Relaxed structures: amorphous Zn42Ga30Sn28 oxide

A learned potential made each cell by melting and quenching, and DFT then relaxed it at 0 K.

A cell of the glass, with its volume free (Ga12O57Sn11Zn17), relaxed in r2SCAN+rVV10:
97
Lattice="10.568 0 0 0 10.568 0 0 0 10.568" pbc="T T T"
O 3.764 1.341 0.103
Ga 9.886 2.934 0.172
O 3.34 6.109 0.384
O 8.825 7.773 0.392
Zn 8.994 5.937 0.53
Sn 2.552 10.304 0.454
Zn 7.06 3.811 0.599
Zn 10.466 8.423 0.835
O 6.593 9.923 0.814
O 6.828 1.967 1.239
O 0.517 6.43 1.182
Ga 8.09 0.575 1.25
Zn 5.228 0.796 1.259
Sn 4.142 4.502 1.297
Ga 5.654 8.441 1.389
O 9.702 1.62 1.461
O 1.956 4.129 1.519
O 9.018 4.222 1.54
O 3.85 8.999 1.461
O 5.994 5.04 1.929
O 1.178 9.223 1.949
O 2.001 1.004 2.02
O 4.231 2.885 2.501
O 8.906 10.022 2.529
Ga 1.263 5.513 2.623
Sn 0.176 0.373 2.732
Zn 2.705 8.269 2.857
O 6.325 7.818 3.006
O 2.876 6.296 3.083
O 5.66 0.256 3.174
Zn 5.963 2.247 3.288
Ga 2.527 2.355 3.268
Ga 6.441 6.011 3.406
Sn 9.303 3.678 3.512
O 0.477 2.36 3.607
Zn 7.406 9.42 3.661
O 7.89 2.306 3.753
O 0.093 5.163 3.962
O 7.957 5.276 4.23
O 2.76 3.736 4.591
Ga 3.448 5.419 4.597
O 3.136 8.952 4.551
Zn 4.635 10.316 4.646
O 0.311 10.376 4.664
O 2.941 1.098 4.799
O 5.28 5.453 4.779
O 5.751 2.624 5.328
O 8.276 8.039 5.269
O 7.479 10.544 5.28
Zn 0.223 1.69 5.477
Ga 1.954 10.125 5.479
O 9.48 3.12 5.611
Sn 7.704 1.922 5.778
Zn 0.397 4.701 5.811
Ga 8.293 6.309 5.768
Zn 3.71 2.506 5.952
O 2.82 6.399 6.012
Ga 5.967 4.365 6.24
Zn 3.825 8.061 6.33
O 4.997 9.648 6.474
Sn 8.168 9.363 6.759
O 9.594 5.632 6.921
O 1.611 4.092 7.04
O 6.892 5.88 6.954
O 0.74 1.003 7.137
O 2.382 9.317 7.082
O 7.334 3.357 7.2
O 4.486 3.957 7.325
O 8.489 0.802 7.434
O 3.263 1.559 7.733
Sn 3.034 5.364 7.724
O 9.925 9.078 7.746
Ga 4.149 10.408 7.927
Zn 1.493 2.546 8.136
O 4.513 6.755 8.113
Zn 1.159 8.375 8.226
O 7.119 8.458 8.179
Sn 8.625 4.497 8.288
O 5.609 1.099 8.565
Ga 6.36 6.77 8.638
Sn 10.238 0.296 8.708
O 1.747 6.615 8.783
Zn 7.38 1.359 9.038
Sn 4.347 2.567 9.116
O 2.72 3.979 9.339
O 3.612 9.469 9.44
O 0.463 1.92 9.647
O 8.322 2.967 9.646
O 7.579 5.59 9.556
O 10.279 4.615 9.75
Zn 3.936 7.619 9.853
O 0.906 9.652 9.905
O 8.634 0.108 9.984
Zn 7.632 8.885 10.002
O 5.253 3.856 10.293
Sn 1.522 5.34 10.35
O 5.846 7.474 10.396

A cell of the glass, with its volume free (Ga12O59Sn12Zn17), relaxed in r2SCAN+rVV10:
100
Lattice="10.691 0 0 0 10.691 0 0 0 10.691" pbc="T T T"
O 3.112 5.275 0.23
O 5.455 3.37 0.448
O 5.722 0.429 0.598
Zn 9.629 6.196 0.618
O 2.877 0.366 0.659
O 0.28 10.615 0.805
Zn 4.465 1.844 0.997
Zn 7.228 3.293 1.155
Ga 1.189 1.502 1.31
O 7.998 10.31 1.275
O 2.637 2.86 1.367
O 6.038 6.127 1.433
O 3.219 7.941 1.358
Zn 4.641 4.767 1.464
Zn 2.048 6.401 1.491
O 8.56 4.641 1.72
Ga 9.67 9.735 1.709
O 10.427 2.665 1.764
O 9.71 7.896 1.756
O 0.419 5.746 2.094
Sn 3.487 9.869 2.098
Sn 6.545 0.181 2.607
Zn 5.272 7.439 2.588
O 5.302 9.328 2.606
O 7.054 2.097 2.735
O 4.342 1.082 2.952
Sn 10.187 4.086 3.133
Zn 7.532 5.663 3.068
O 1.656 1.159 3.175
O 4.133 4.22 3.317
Ga 10.186 7.153 3.358
O 10.129 10.163 3.441
Sn 2.968 2.639 3.55
O 6.826 7.275 3.792
O 2.716 9.401 3.927
O 4.069 6.863 3.996
O 9.373 5.665 4.137
Ga 1.129 10.363 4.111
O 1.251 3.803 4.185
Ga 7.15 2.804 4.433
O 6.579 4.533 4.427
O 7.404 10.258 4.358
O 9.032 3.006 4.524
O 0.823 7.304 4.665
O 9.185 8.124 4.88
Sn 4.793 5.215 5.018
Ga 2.59 7.227 5.01
Ga 9.316 10.058 5.182
O 6.034 1.765 5.586
O 3.196 2.801 5.616
Sn 7.146 7.867 5.598
Zn 3.878 9.755 5.561
O 0.496 10.318 5.8
O 2.962 5.575 5.876
Ga 10.137 6.97 6.092
Ga 6.936 0.204 6.18
O 8.726 0.894 6.195
Sn 1.654 4.118 6.243
Ga 9.495 2.531 6.265
O 5.637 9.366 6.254
O 5.721 6.553 6.364
O 2.82 8.329 6.483
O 0.57 2.499 6.733
O 8.044 9.348 6.737
O 3.511 0.478 6.828
O 0.167 5.421 6.843
Zn 1.561 0.872 6.852
O 5.101 4.083 6.943
Sn 4.592 2.141 7.079
O 8.368 6.811 7.095
O 8.556 3.485 7.496
O 10.538 8.147 7.621
Ga 5.655 5.532 7.934
Sn 1.763 8.651 8.127
Zn 5.213 8.682 8.108
O 6.359 1.379 8.221
O 2.22 4.361 8.269
Zn 8.816 5.288 8.309
Sn 8.652 8.498 8.482
O 1.429 10.567 8.546
Ga 7.291 2.951 8.71
Zn 0.849 5.687 8.743
O 3.726 2.125 9.022
O 6.923 4.765 9.066
O 5.168 6.846 9.122
O 3.6 9.088 9.066
O 6.771 9.164 9.183
O 9.071 10.336 9.272
Zn 3.252 0.257 9.419
O 1.662 7.228 9.505
Zn 0.021 0.495 9.65
O 10.098 4.929 9.816
O 8.493 7.082 9.894
Sn 2.584 3.491 10.019
Sn 7.277 0.223 10.077
O 0.92 2.255 10.113
O 8.109 2.215 10.25
Zn 3.556 7.291 10.16
Zn 6.708 6.53 10.402
Zn 9.893 3.22 10.663

A cell of the glass, with its volume free (Ga12O57Sn11Zn17), relaxed in r2SCAN+rVV10:
97
Lattice="10.6461 0 0 0 10.6461 0 0 0 10.6461" pbc="T T T"
O 5.678 0.228 0.32
Zn 0.464 5.983 0.373
O 9.065 0.209 0.716
Sn 2.218 8.981 0.705
O 2.834 0.386 0.799
Sn 7.344 1.476 0.801
Zn 0.065 2.666 0.809
O 8.767 2.947 0.915
O 1.142 4.269 0.983
Ga 4.386 1.495 1.051
Sn 5.985 6.198 1.142
O 4.19 5.298 1.279
O 5.813 2.581 1.631
O 3.755 8.161 1.58
O 1.199 7.223 1.785
O 1.013 9.883 2.195
O 3.169 2.536 2.318
O 0.373 1.73 2.594
Ga 4.641 3.805 2.639
Zn 3.063 6.596 2.559
O 6.252 7.604 2.586
Sn 9.682 0.108 2.691
Zn 1.688 3.896 2.728
Sn 2.302 0.745 2.815
O 7.659 0.835 2.778
O 9.261 8.799 2.903
O 6.182 5.07 2.982
Zn 4.803 9.005 3.001
O 4.371 0.273 3.071
Ga 0.235 7.895 3.268
O 3.231 4.834 3.619
Zn 7.639 8.519 3.847
Sn 6.132 0.998 4.214
O 5.383 2.9 4.185
Zn 7.209 3.874 4.159
Ga 5.611 6.47 4.215
O 4.054 7.493 4.208
O 0.696 3.763 4.399
O 10.094 6.553 4.374
O 1.31 8.701 4.499
O 6.275 9.684 4.607
O 10 0.38 4.675
O 2.027 1.23 4.752
Ga 0.265 1.993 4.858
O 7.033 7.148 5.144
O 7.57 2.196 5.348
O 8.363 4.743 5.443
Ga 0.403 5.288 5.353
Ga 3.273 4.632 5.463
Zn 2.671 7.881 5.589
O 5.054 5.246 5.658
Zn 0.061 9.438 5.78
O 2.075 5.894 6.031
O 5.152 1.003 6.053
Sn 8.727 6.706 6.085
Zn 5.386 2.976 6.232
O 8.961 8.697 6.181
Zn 5.372 9.301 6.337
Sn 3.17 1.081 6.43
O 10.263 2.566 6.531
O 3.362 3.111 6.5
O 3.359 9.654 6.462
Sn 8.374 3.329 6.855
O 10.231 5.682 6.994
O 1.127 8.255 7.205
O 4.9 7.633 7.333
O 1.381 0.627 7.425
O 6.5 3.868 7.511
Sn 5.677 5.833 7.503
Zn 8.148 9.629 7.646
Zn 1.144 6.426 7.943
O 7.608 6.421 7.85
O 6.267 9.831 8.123
Ga 10.519 1.776 8.2
Sn 2.202 9.541 8.212
O 9.324 0.391 8.382
O 3.802 0.785 8.476
O 9.159 3.362 8.686
O 4.518 5.134 8.9
Ga 5.594 0.604 9.083
Zn 5.176 8.359 9.159
O 8.886 8.604 9.233
O 6.788 1.993 9.48
Zn 5.557 3.583 9.545
O 1.798 6.134 9.645
Ga 8.107 7.039 9.568
O 3.383 8.827 9.618
Zn 2.539 1.685 9.705
O 0.706 1.916 9.807
O 0.911 9.505 9.9
Ga 9.792 10.041 9.878
Ga 8.514 4.188 10.22
O 3.894 2.852 10.345
Zn 3.047 4.794 10.27
O 6.434 7.465 10.304
O 9.253 5.889 10.451
O 6.798 4.789 10.57

A cell of the glass, with its volume free (Ga12O57Sn11Zn17), relaxed in r2SCAN+rVV10:
97
Lattice="10.5779 0 0 0 10.5779 0 0 0 10.5779" pbc="T T T"
Ga 9.123 9.546 0.103
Sn 2.125 9.778 0.101
O 0.363 8.791 0.205
O 7.087 5.463 0.266
O 9.952 6.108 0.321
Zn 2.805 2.876 0.431
Zn 10.524 1.714 0.673
Zn 7.993 3.697 0.833
O 4.231 4.239 0.903
O 7.921 8.189 0.882
O 1.94 5.957 1.207
O 5.292 10.075 1.35
O 4.988 7.167 1.418
O 9.417 0.376 1.538
O 1.03 3.234 1.567
Zn 7.279 0.741 1.765
Sn 0.171 5.153 1.981
O 3.399 1.846 2.178
Zn 7.191 5.63 2.193
Sn 3.795 5.729 2.224
Sn 6.386 8.489 2.178
O 2.395 9.616 2.211
O 8.862 4.511 2.411
O 6.726 2.414 2.485
Zn 4.936 3.176 2.492
Ga 3.988 0.059 2.563
O 0.051 7.003 2.866
O 5.608 5.03 3.139
Ga 1.978 2.9 3.165
O 7.408 10.042 3.309
O 7.422 7.165 3.399
Zn 9.437 0.164 3.459
O 3.146 4.279 3.525
O 2.952 6.985 3.632
Sn 1.4 8.339 3.675
O 5.13 8.838 3.747
O 0.579 4.47 3.922
Ga 9.16 7.54 3.907
Ga 7.468 2.487 4.137
O 10.132 9.12 4.115
O 4.533 0.612 4.287
O 9.226 1.882 4.301
O 1.719 1.878 4.676
Zn 6.632 5.586 4.842
Ga 6.184 10.077 4.775
Ga 9.533 4.512 4.878
Zn 4.279 7.61 4.906
O 7.739 4.044 5.032
Zn 2.183 5.463 4.973
O 2.119 9.626 5.181
Ga 2.978 0.675 5.27
O 9.084 6.335 5.3
O 6.796 1.254 5.468
O 1.236 7.211 5.524
O 5.279 6.311 5.855
Zn 8.785 1.44 6.133
Zn 1.486 3.056 6.185
O 6.58 9.008 6.307
O 10.514 4.247 6.473
O 2.782 4.447 6.516
O 9.53 10.355 6.728
O 3.86 8.301 6.796
O 3.602 1.237 6.905
Zn 5.474 1.321 6.878
Zn 10.173 6.418 6.892
Sn 1.927 8.513 6.945
Sn 5.587 7.465 7.458
Zn 8.037 9.358 7.504
O 8.693 2.559 7.692
O 0.947 2.123 7.908
Ga 0.057 0.435 8.02
O 7.033 6.394 8.129
O 0.783 7.399 8.106
O 1.678 10.129 8.162
O 6.458 0.579 8.287
Ga 3.026 4.594 8.314
Sn 10.215 3.807 8.47
O 9.349 5.576 8.469
Ga 2.756 1.303 8.625
O 4.397 5.737 8.871
O 8.786 8.513 9.037
O 3.47 2.96 9.135
O 1.36 4.868 9.18
O 5.639 8.485 9.244
Sn 7.884 1.664 9.289
O 9.58 0.479 9.491
O 3.801 0.111 9.744
Sn 8.193 6.715 9.725
Ga 5.601 10.232 9.841
Zn 5.524 4.463 9.949
Sn 1.042 6.824 10.046
O 2.719 7.986 9.981
O 6.634 2.88 10.221
O 9.435 3.027 10.219
Zn 4.473 7.237 10.16
O 1.625 1.134 10.422
O 7.316 0.125 10.555

A cell of the glass, with its volume free (Ga12O59Sn12Zn17), relaxed in r2SCAN+rVV10:
100
Lattice="10.8034 0 0 0 10.8034 0 0 0 10.8034" pbc="T T T"
Sn 8.485 2.127 0.026
O 7.121 3.553 0.11
O 1.643 3.59 0.237
O 6.455 6.512 0.448
O 10.363 1.436 0.548
Sn 1.872 7.239 0.457
Ga 8.319 6.953 0.607
O 8.641 8.762 0.583
O 7.406 0.496 0.742
Ga 5.306 3.329 0.846
O 4.719 1.609 1.035
O 3.843 7.336 1.097
O 3.735 10.007 1.118
O 9.071 5.314 1.219
Ga 5.545 10.727 1.154
Zn 2.901 0.954 1.523
O 3.821 4.464 1.486
O 1.288 8.664 1.777
O 1.391 5.892 1.942
Zn 10.188 9.134 1.917
O 8.538 2.387 2.166
Sn 2.066 3.947 2.238
Zn 4.766 5.977 2.342
Zn 7.877 4.221 2.357
O 9.339 7.461 2.535
Sn 10.452 1.837 2.633
O 6.017 3.929 2.563
O 1.728 1.825 2.723
O 0.079 3.833 2.673
Zn 3.049 8.604 2.726
Sn 10.355 5.779 2.85
Zn 7.714 0.651 2.886
O 6.06 10.374 2.936
O 9.666 10.733 2.984
O 6.115 6.675 3.606
Zn 7.891 7.114 3.793
O 3.54 6.844 3.905
O 8.739 5.111 3.968
O 4.29 1.813 4.081
Ga 5.625 3.062 4.119
O 2.494 4.024 4.214
O 3.308 9.884 4.156
Ga 4.883 0.068 4.265
O 6.976 1.78 4.522
O 0.487 6.468 4.588
O 10.216 2 4.678
Zn 2.447 2.195 4.768
Zn 9.947 0.062 4.963
Zn 2.241 5.748 4.976
O 8.741 8.401 4.956
Zn 9.318 3.684 5.184
Sn 5.005 6.49 5.275
O 5.564 4.463 5.415
O 0.502 9.546 5.579
Ga 2.301 10.031 5.723
Sn 10.485 7.712 5.862
O 5.619 10.533 6.002
O 2.506 0.968 6.213
O 6.023 7.905 6.284
O 8.54 10.66 6.374
Sn 6.999 1.179 6.458
Ga 7.752 8.773 6.528
O 3.416 6.068 6.58
O 9.878 4.789 6.744
O 7.935 2.936 6.822
O 3.188 8.826 6.846
Ga 6.2 3.842 7.079
O 5.411 2.197 7.275
O 9.029 7.575 7.278
O 0.728 7.353 7.602
Sn 5.042 9.279 7.598
Zn 9.811 3.148 7.701
Zn 8.471 5.687 7.652
Zn 3.553 1.611 7.772
O 6.618 5.35 7.936
Zn 9.749 0.173 7.978
O 0.117 1.598 8.011
Sn 2.711 7.237 8.11
O 6.98 9.451 8.15
O 2.414 2.921 8.649
O 4.156 10.717 8.715
O 4.643 7.68 8.85
Ga 10.108 7.687 8.964
O 8.203 0.983 9.123
O 9.69 9.471 9.103
O 8.679 6.418 9.545
O 9.856 3.386 9.696
O 2.514 5.941 9.652
O 2.205 8.562 9.683
Sn 0.857 2.127 9.822
Zn 6.508 5.11 9.83
O 4.843 4.015 9.916
Ga 3.046 4.185 9.857
Sn 7.841 9.939 9.992
Ga 3.079 10.122 10.113
Zn 10.134 5.114 10.364
O 2.009 0.707 10.547
O 0.092 6.886 10.466
Ga 5.172 7.724 10.655
O 5.965 9.384 10.662

A cell of the glass, with its volume free (Ga12O57Sn11Zn17), relaxed in r2SCAN+rVV10:
97
Lattice="10.6524 0 0 0 10.6524 0 0 0 10.6524" pbc="T T T"
Zn 8.233 3.271 0.185
O 8.65 5.264 0.236
O 3.81 3.56 0.312
O 5.43 6.64 0.272
Ga 0.373 2.978 0.628
O 0.5 7.106 0.719
O 9.258 10.231 0.783
O 6.662 3.945 1.098
Sn 7.084 5.991 1.225
O 3.753 0.583 1.342
Sn 5.585 2.237 1.275
O 7.924 7.821 1.255
Ga 1.92 0.921 1.481
O 9.481 2.547 1.475
Zn 9.809 8.452 1.534
O 3.193 5.745 1.643
O 2.685 8.485 1.598
Ga 7.138 9.571 1.577
O 7.004 0.902 1.809
O 1.616 2.71 2.043
Ga 9.1 0.853 2.295
Ga 3.832 9.697 2.382
O 0.527 0.299 2.578
Sn 2.956 3.995 2.576
Sn 1.673 7.016 2.568
O 5.545 9.078 2.663
O 4.629 2.903 2.816
O 6.405 6.073 3.106
O 0.048 7.973 3.184
O 8.279 9.794 3.231
O 1.468 5.202 3.545
Zn 5.074 7.343 3.645
O 8.89 1.832 3.906
O 2.935 10.175 3.946
O 3.126 7.198 4.15
Ga 1.208 0.122 4.278
Zn 7.389 5.122 4.38
Zn 6.578 9.854 4.385
Zn 9.392 8.646 4.532
Zn 4.852 2.698 4.735
O 3.219 3.699 4.654
O 5.745 0.911 4.894
O 9.208 4.702 4.884
Zn 7.382 1.846 5.099
O 1.058 1.857 5.084
Sn 10.053 2.914 5.08
O 6.494 3.665 5.276
Sn 2.738 5.511 5.254
O 5.257 8.451 5.286
O 0.26 9.693 5.421
Zn 3.446 9.153 5.514
O 9.717 7.335 5.977
O 7.683 9.256 6.027
O 7.217 6.14 6.229
O 4.422 5.73 6.365
O 8.828 1.651 6.472
Ga 6.524 7.864 6.496
O 3.048 0.354 6.561
Zn 4.93 0.808 6.647
O 1.486 5.932 6.647
Zn 0.758 7.812 6.614
Zn 9.932 10.614 6.742
Sn 9.269 5.611 6.814
Zn 1.866 2.045 6.866
O 10.414 3.735 7.004
Sn 5.981 4.571 7.108
O 2.515 8.437 7.129
O 5.139 2.677 7.251
O 7.924 4.281 7.843
Zn 3.731 6.939 7.793
O 0.695 0.752 7.934
Ga 9.041 2.794 7.922
Zn 7.464 10.115 7.881
O 2.503 3.429 7.974
O 5.69 10.393 7.999
O 5.726 7.442 8.113
Sn 2.366 10.16 8.301
Zn 1.419 4.962 8.408
O 9.173 9.848 8.386
O 10.265 6.233 8.479
Sn 4.115 2.88 9.016
O 5.089 4.699 8.954
O 3.41 0.977 9.223
O 2.818 6.34 9.428
O 9.07 2.007 9.526
O 3.822 9.065 9.577
O 1.057 9.39 9.618
Ga 4.996 0.073 9.72
Sn 10.223 0.198 9.74
Ga 5.447 8.097 9.784
O 5.714 1.819 9.997
O 0.657 4.401 10.238
Ga 10.239 5.921 10.293
Zn 2.15 7.978 10.4
Ga 4.018 5.414 10.543
O 6.256 9.57 10.542
O 0.991 1.345 10.597
